Relaxed structures from a DFT study of interstitial H at the P core of the 90° Shockley partial in InP (F-43m)

They can include metastable forms and reference structures, such as a clean host or a free molecule. Learned potentials proposed many of the starting structures, and made any amorphous part.

The defect in the perfect supercell (HIn288P288, charge -1), relaxed in r2SCAN:
577
Lattice="21.7031 -20.4618 0 21.7031 20.4618 0 0 0 16.707" pbc="T T T"
P 21.703 -17.9 0.001
In 24.115 -17.049 0.001
P 16.881 -14.482 0.001
P 24.112 -14.492 0.001
In 19.293 -13.633 0.001
In 26.523 -13.643 0.002
P 12.057 -11.076 0
P 19.291 -11.077 0
P 26.52 -11.083 0.002
In 14.468 -10.225 0
In 21.702 -10.227 0.001
In 28.928 -10.233 0.009
P 14.468 -7.669 0
P 21.703 -7.67 0
P 28.934 -7.673 0
In 9.646 -6.817 0
In 16.88 -6.818 0
In 24.112 -6.818 0
In 31.339 -6.819 0.037
P 9.645 -4.26 0
P 16.88 -4.261 0
P 24.113 -4.261 0
P 31.338 -4.261 0.002
P 38.59 -4.262 0.009
In 4.824 -3.408 0
In 12.057 -3.41 0
In 19.291 -3.41 0
In 26.521 -3.405 0.001
P 4.822 -0.851 0
P 12.057 -0.853 0
P 19.293 -0.853 0
P 26.524 -0.848 0
P 33.751 -0.792 0.016
P 40.997 -0.846 0
In 0.005 0.005 0.002
In 7.234 -0.002 0
In 14.469 -0.004 0
In 21.703 0.001 0
In 28.932 0.009 0.003
In 36.178 0.027 0.011
P 7.232 2.556 0
P 14.47 2.554 0
P 21.704 2.558 0
P 28.936 2.565 0
P 36.172 2.579 0.002
In 9.644 3.401 0.001
In 16.882 3.401 0
In 24.114 3.412 0
In 31.344 3.426 0.002
In 38.587 3.426 0.003
P 9.642 5.961 0.002
P 16.884 5.96 0.001
P 24.116 5.97 0
P 31.347 5.981 0
In 12.055 6.801 0.002
In 19.296 6.813 0.001
In 26.526 6.824 0
In 33.759 6.831 0.001
P 12.056 9.365 0.002
P 19.297 9.373 0.002
P 26.527 9.382 0
In 14.489 10.157 0.035
In 21.709 10.23 0
In 28.937 10.237 0
P 21.708 12.788 0.003
P 28.937 12.793 0
In 24.12 13.644 0.001
P 24.115 16.201 0
In 19.307 17.059 0.004
In 33.704 -3.33 0.096
P 14.505 12.741 0.061
In 20.499 -17.046 2.089
P 20.496 -14.49 2.089
P 27.728 -14.495 2.089
In 15.675 -13.632 2.09
In 22.907 -13.639 2.089
P 15.674 -11.076 2.089
P 22.906 -11.082 2.089
P 30.138 -11.089 2.091
In 10.851 -10.225 2.089
In 18.085 -10.226 2.089
In 25.315 -10.23 2.091
P 10.851 -7.668 2.089
P 18.086 -7.67 2.088
P 25.317 -7.672 2.088
P 32.545 -7.688 2.103
In 13.263 -6.818 2.089
In 20.496 -6.819 2.088
In 27.724 -6.819 2.091
In 34.937 -6.819 2.113
P 6.028 -4.26 2.089
P 13.263 -4.261 2.089
P 20.497 -4.262 2.088
P 27.726 -4.261 2.09
P 34.97 -4.261 2.097
In 8.44 -3.409 2.089
In 15.674 -3.411 2.089
In 22.907 -3.408 2.089
In 30.13 -3.402 2.098
In 37.382 -3.396 2.096
P 8.439 -0.852 2.089
P 15.675 -0.854 2.089
P 22.909 -0.851 2.088
P 1.207 -0.85 2.09
P 30.141 -0.845 2.09
P 37.379 -0.843 2.091
In 3.619 0.002 2.089
In 10.851 -0.004 2.089
In 18.087 -0.004 2.088
In 25.318 0.004 2.089
In 32.54 0.038 2.11
In 39.794 0.009 2.09
P 3.616 2.559 2.089
P 10.851 2.554 2.09
P 18.088 2.554 2.089
P 25.32 2.561 2.088
P 32.549 2.587 2.096
P 39.789 2.565 2.089
In 6.028 3.408 2.089
In 13.263 3.4 2.09
In 20.498 3.408 2.089
In 27.73 3.416 2.09
In 34.965 3.427 2.093
P 13.264 5.96 2.091
P 20.5 5.966 2.09
P 27.731 5.973 2.088
P 34.965 5.981 2.09
In 8.436 6.813 2.09
In 15.681 6.791 2.097
In 22.911 6.821 2.088
In 30.141 6.83 2.089
P 15.693 9.351 2.117
P 22.911 9.379 2.089
P 30.142 9.386 2.088
In 10.846 10.211 2.094
In 18.099 10.228 2.09
In 25.322 10.233 2.088
P 18.088 12.789 2.091
P 25.322 12.791 2.09
In 20.505 13.643 2.09
In 27.733 13.645 2.089
P 20.501 16.201 2.092
In 22.915 17.055 2.09
P 21.702 -17.901 4.177
In 24.114 -17.049 4.177
P 16.879 -14.488 4.177
P 24.112 -14.492 4.177
In 19.291 -13.637 4.177
In 26.523 -13.642 4.178
P 12.056 -11.076 4.177
P 19.29 -11.08 4.177
P 26.523 -11.084 4.177
In 14.468 -10.225 4.177
In 21.701 -10.229 4.178
In 28.932 -10.233 4.179
P 14.468 -7.669 4.177
P 21.701 -7.672 4.177
P 28.931 -7.674 4.178
In 9.646 -6.817 4.177
In 16.88 -6.819 4.177
In 24.11 -6.819 4.177
In 31.336 -6.818 4.19
P 9.646 -4.26 4.177
P 16.88 -4.262 4.177
P 24.112 -4.262 4.177
P 31.347 -4.261 4.178
P 38.585 -4.259 4.178
In 4.825 -3.408 4.177
In 12.057 -3.41 4.177
In 19.291 -3.412 4.177
In 26.52 -3.406 4.179
In 33.755 -3.401 4.187
P 4.823 -0.85 4.177
P 12.057 -0.853 4.177
P 19.293 -0.855 4.176
P 26.523 -0.849 4.178
P 33.759 -0.845 4.178
P 40.995 -0.848 4.177
In 0.002 0.005 4.178
In 7.235 0 4.177
In 14.469 -0.004 4.177
In 21.702 0 4.177
In 28.931 0.007 4.179
In 36.17 0.011 4.18
P 7.234 2.558 4.177
P 14.47 2.554 4.178
P 21.704 2.557 4.177
P 28.935 2.564 4.178
P 36.171 2.566 4.178
In 9.645 3.406 4.178
In 16.884 3.399 4.18
In 24.114 3.412 4.176
In 31.342 3.429 4.184
In 38.583 3.418 4.178
P 9.645 5.965 4.177
P 16.888 5.957 4.184
P 24.116 5.97 4.176
P 31.346 5.983 4.179
In 12.057 6.811 4.179
In 19.296 6.817 4.178
In 26.526 6.825 4.177
In 33.759 6.83 4.178
P 12.057 9.372 4.18
P 19.297 9.377 4.18
P 26.527 9.382 4.176
In 14.466 10.226 4.184
In 21.709 10.231 4.178
In 28.937 10.238 4.176
P 14.471 12.788 4.177
P 21.705 12.789 4.178
P 28.937 12.794 4.177
In 16.883 13.646 4.178
In 24.118 13.644 4.177
P 24.116 16.201 4.178
In 19.296 17.058 4.178
In 20.498 -17.047 6.265
P 20.496 -14.49 6.265
P 27.73 -14.494 6.265
In 15.673 -13.635 6.265
In 22.907 -13.639 6.265
P 15.673 -11.079 6.265
P 22.907 -11.082 6.265
P 30.141 -11.086 6.265
In 10.851 -10.224 6.265
In 18.084 -10.228 6.265
In 25.316 -10.231 6.265
P 10.851 -7.668 6.265
P 18.085 -7.671 6.265
P 25.316 -7.673 6.265
P 32.556 -7.676 6.266
In 13.263 -6.817 6.265
In 20.495 -6.82 6.265
In 27.723 -6.819 6.266
In 34.965 -6.819 6.265
P 6.029 -4.26 6.265
P 13.263 -4.261 6.265
P 20.496 -4.263 6.265
P 27.729 -4.261 6.266
P 34.969 -4.261 6.265
In 8.441 -3.409 6.265
In 15.675 -3.411 6.265
In 22.906 -3.409 6.266
In 30.137 -3.403 6.266
In 37.379 -3.401 6.265
P 8.44 -0.851 6.265
P 15.675 -0.854 6.265
P 22.908 -0.852 6.265
P 1.206 -0.85 6.265
P 30.142 -0.847 6.266
P 37.378 -0.846 6.265
In 3.618 0.002 6.265
In 10.852 -0.002 6.265
In 18.088 -0.007 6.265
In 25.317 0.004 6.265
In 32.551 0.01 6.265
In 39.791 0.008 6.265
P 18.091 2.55 6.265
P 3.616 2.56 6.265
P 10.852 2.556 6.265
P 25.319 2.56 6.265
P 32.553 2.566 6.265
P 39.788 2.563 6.265
In 6.028 3.41 6.265
In 13.264 3.403 6.265
In 20.5 3.408 6.265
In 27.728 3.416 6.265
In 34.964 3.42 6.265
P 13.265 5.963 6.265
P 20.501 5.967 6.265
P 27.731 5.973 6.265
P 34.965 5.975 6.265
In 8.438 6.816 6.265
In 15.675 6.814 6.265
In 22.912 6.821 6.265
In 30.138 6.834 6.265
P 15.678 9.375 6.265
P 22.913 9.379 6.265
P 30.141 9.389 6.265
In 10.846 10.226 6.265
In 18.089 10.231 6.265
In 25.324 10.234 6.265
P 18.086 12.79 6.265
P 25.321 12.791 6.265
In 20.5 13.644 6.265
In 27.733 13.645 6.265
P 20.498 16.201 6.265
In 22.911 17.055 6.265
In 31.337 -6.818 8.342
In 33.755 -3.401 8.343
In 31.342 3.429 8.346
P 16.887 5.957 8.346
In 14.466 10.226 8.346
P 21.702 -17.901 8.353
In 24.114 -17.049 8.353
P 16.879 -14.488 8.353
P 24.113 -14.492 8.354
In 19.291 -13.637 8.353
In 26.523 -13.642 8.353
P 12.056 -11.076 8.353
P 19.29 -11.08 8.353
P 26.523 -11.084 8.354
In 14.468 -10.225 8.353
In 21.701 -10.229 8.353
In 28.932 -10.233 8.351
P 14.468 -7.669 8.354
P 21.701 -7.672 8.354
P 28.931 -7.674 8.353
In 9.646 -6.817 8.354
In 16.88 -6.819 8.354
In 24.11 -6.819 8.354
P 9.646 -4.26 8.354
P 16.88 -4.262 8.354
P 24.112 -4.262 8.354
P 31.347 -4.261 8.353
P 38.585 -4.259 8.352
In 4.825 -3.408 8.353
In 12.057 -3.41 8.354
In 19.291 -3.412 8.354
In 26.52 -3.406 8.352
P 4.823 -0.85 8.353
P 12.057 -0.853 8.353
P 19.293 -0.855 8.354
P 26.523 -0.849 8.353
P 33.759 -0.845 8.353
P 40.996 -0.848 8.353
In 0.003 0.005 8.353
In 7.235 0 8.353
In 14.469 -0.004 8.353
In 21.703 0 8.354
In 28.931 0.007 8.352
In 36.17 0.011 8.35
P 7.234 2.558 8.353
P 14.47 2.554 8.353
P 21.704 2.557 8.354
P 28.935 2.564 8.353
P 36.171 2.566 8.353
In 9.645 3.406 8.353
In 16.883 3.399 8.351
In 24.114 3.412 8.354
In 38.583 3.418 8.353
P 9.645 5.965 8.353
P 24.116 5.97 8.354
P 31.346 5.982 8.351
In 12.057 6.811 8.352
In 19.296 6.817 8.352
In 26.526 6.825 8.354
In 33.759 6.831 8.352
P 12.058 9.372 8.351
P 19.297 9.377 8.35
P 26.527 9.382 8.354
In 21.709 10.231 8.352
In 28.937 10.238 8.354
P 14.472 12.787 8.352
P 21.705 12.789 8.352
P 28.937 12.794 8.354
In 16.883 13.646 8.352
In 24.117 13.644 8.353
P 24.116 16.201 8.353
In 19.296 17.058 8.352
In 20.499 -17.046 10.441
P 20.496 -14.49 10.442
P 27.729 -14.495 10.441
In 15.675 -13.632 10.441
In 22.907 -13.639 10.441
P 15.674 -11.076 10.441
P 22.906 -11.082 10.442
P 30.138 -11.089 10.44
In 10.851 -10.225 10.442
In 18.086 -10.226 10.442
In 25.315 -10.23 10.44
P 10.851 -7.668 10.442
P 18.086 -7.67 10.442
P 25.317 -7.673 10.442
P 32.546 -7.688 10.428
In 13.263 -6.818 10.442
In 20.496 -6.819 10.442
In 27.724 -6.819 10.44
In 34.938 -6.819 10.417
P 6.028 -4.26 10.442
P 13.263 -4.261 10.442
P 20.497 -4.262 10.443
P 27.726 -4.261 10.441
P 34.971 -4.262 10.434
In 8.44 -3.409 10.442
In 15.674 -3.411 10.442
In 22.907 -3.408 10.442
In 30.13 -3.402 10.433
In 37.383 -3.396 10.435
P 8.439 -0.852 10.442
P 15.675 -0.854 10.442
P 22.909 -0.851 10.442
P 1.207 -0.85 10.441
P 30.141 -0.846 10.44
P 37.379 -0.843 10.439
In 3.619 0.002 10.442
In 10.851 -0.004 10.442
In 18.087 -0.004 10.442
In 25.318 0.004 10.442
In 32.54 0.038 10.421
In 39.794 0.009 10.44
P 3.616 2.559 10.441
P 10.851 2.554 10.441
P 18.088 2.554 10.441
P 25.32 2.561 10.442
P 32.549 2.586 10.435
P 39.789 2.565 10.441
In 6.028 3.408 10.441
In 13.263 3.4 10.441
In 20.498 3.408 10.441
In 27.73 3.416 10.441
In 34.965 3.427 10.438
P 13.264 5.96 10.439
P 20.5 5.966 10.44
P 27.732 5.973 10.442
P 34.965 5.981 10.441
In 8.436 6.813 10.441
In 15.681 6.791 10.434
In 22.911 6.821 10.442
In 30.141 6.83 10.441
P 15.694 9.351 10.413
P 22.911 9.379 10.441
P 30.142 9.386 10.442
In 10.846 10.212 10.436
In 18.099 10.228 10.44
In 25.322 10.233 10.442
P 18.088 12.788 10.439
P 25.322 12.791 10.441
In 20.504 13.643 10.44
In 27.733 13.645 10.442
P 20.501 16.201 10.438
In 22.915 17.055 10.441
In 33.704 -3.33 12.435
P 21.703 -17.9 12.53
In 24.115 -17.049 12.529
P 16.881 -14.482 12.53
P 24.112 -14.492 12.53
In 19.293 -13.633 12.53
In 26.523 -13.643 12.529
P 12.057 -11.076 12.53
P 19.291 -11.077 12.53
P 26.52 -11.084 12.529
In 14.468 -10.225 12.53
In 21.702 -10.227 12.53
In 28.928 -10.233 12.522
P 14.468 -7.669 12.53
P 21.703 -7.67 12.531
P 28.933 -7.673 12.531
In 9.646 -6.817 12.53
In 16.88 -6.818 12.53
In 24.112 -6.818 12.53
In 31.338 -6.819 12.494
P 9.645 -4.26 12.53
P 16.88 -4.261 12.53
P 24.113 -4.261 12.531
P 31.338 -4.262 12.53
P 38.59 -4.262 12.522
In 4.824 -3.408 12.53
In 12.057 -3.41 12.53
In 19.291 -3.41 12.53
In 26.521 -3.405 12.53
P 4.822 -0.851 12.53
P 12.057 -0.853 12.53
P 19.293 -0.853 12.53
P 26.524 -0.848 12.53
P 33.751 -0.792 12.514
P 40.997 -0.846 12.53
In 0.005 0.005 12.529
In 7.234 -0.002 12.53
In 14.469 -0.004 12.53
In 21.703 0.001 12.53
In 28.932 0.009 12.528
In 36.178 0.027 12.519
P 7.232 2.556 12.53
P 14.47 2.554 12.53
P 21.704 2.558 12.53
P 28.936 2.565 12.53
P 36.173 2.579 12.528
In 9.645 3.402 12.53
In 16.882 3.401 12.53
In 24.114 3.412 12.53
In 31.344 3.426 12.529
In 38.587 3.426 12.528
P 9.643 5.961 12.529
P 16.884 5.96 12.529
P 24.116 5.97 12.53
P 31.347 5.981 12.53
In 12.056 6.801 12.528
In 19.296 6.813 12.529
In 26.526 6.824 12.53
In 33.759 6.831 12.53
P 12.056 9.366 12.528
P 19.297 9.373 12.528
P 26.527 9.382 12.53
In 14.49 10.157 12.495
In 21.709 10.23 12.53
In 28.937 10.237 12.53
P 14.505 12.742 12.468
P 21.708 12.788 12.527
P 28.937 12.793 12.53
In 16.918 13.643 12.542
In 24.12 13.644 12.529
P 24.115 16.201 12.53
In 19.307 17.059 12.526
In 20.508 -17.036 14.619
P 20.5 -14.482 14.619
P 27.72 -14.503 14.619
In 15.675 -13.632 14.619
In 22.911 -13.635 14.619
P 15.674 -11.076 14.619
P 22.909 -11.078 14.619
P 30.107 -11.11 14.619
In 10.851 -10.225 14.619
In 18.086 -10.226 14.619
In 25.318 -10.228 14.619
P 10.851 -7.668 14.619
P 18.086 -7.669 14.619
P 25.32 -7.67 14.619
P 32.483 -7.72 14.619
In 34.966 -7.437 14.618
In 13.263 -6.818 14.619
In 20.496 -6.818 14.619
In 27.727 -6.815 14.619
H 34.965 -5.3 14.62
P 6.028 -4.26 14.619
P 13.263 -4.261 14.619
P 20.497 -4.261 14.619
P 27.729 -4.259 14.619
P 34.966 -3.876 14.619
In 8.44 -3.41 14.619
In 15.674 -3.411 14.619
In 22.907 -3.408 14.619
In 30.132 -3.396 14.619
In 37.489 -3.331 14.619
P 1.205 -0.851 14.619
P 8.439 -0.852 14.619
P 15.675 -0.853 14.619
P 22.909 -0.851 14.619
P 30.139 -0.843 14.619
P 37.396 -0.793 14.619
In 3.617 0 14.619
In 10.851 -0.004 14.619
In 18.087 -0.004 14.619
In 25.318 0.004 14.619
In 32.54 0.027 14.619
In 39.815 0.037 14.619
P 3.612 2.556 14.619
P 10.851 2.554 14.619
P 18.088 2.554 14.619
P 25.32 2.561 14.619
P 32.552 2.579 14.619
P 39.797 2.585 14.619
In 6.024 3.402 14.619
In 13.263 3.4 14.619
In 20.499 3.408 14.619
In 27.73 3.416 14.619
In 34.966 3.426 14.619
P 13.263 5.96 14.619
P 20.499 5.966 14.619
P 27.732 5.973 14.619
P 34.966 5.98 14.619
In 8.428 6.793 14.619
In 15.678 6.801 14.618
In 22.911 6.82 14.619
In 30.141 6.83 14.619
P 15.678 9.365 14.618
P 22.911 9.378 14.618
P 30.142 9.386 14.619
In 10.809 10.157 14.619
In 18.095 10.212 14.618
In 25.323 10.233 14.619
P 18.105 12.774 14.619
P 25.321 12.791 14.619
In 20.518 13.644 14.618
In 27.733 13.645 14.619
P 20.499 16.201 14.618
In 22.914 17.055 14.619
In 16.918 13.643 16.696
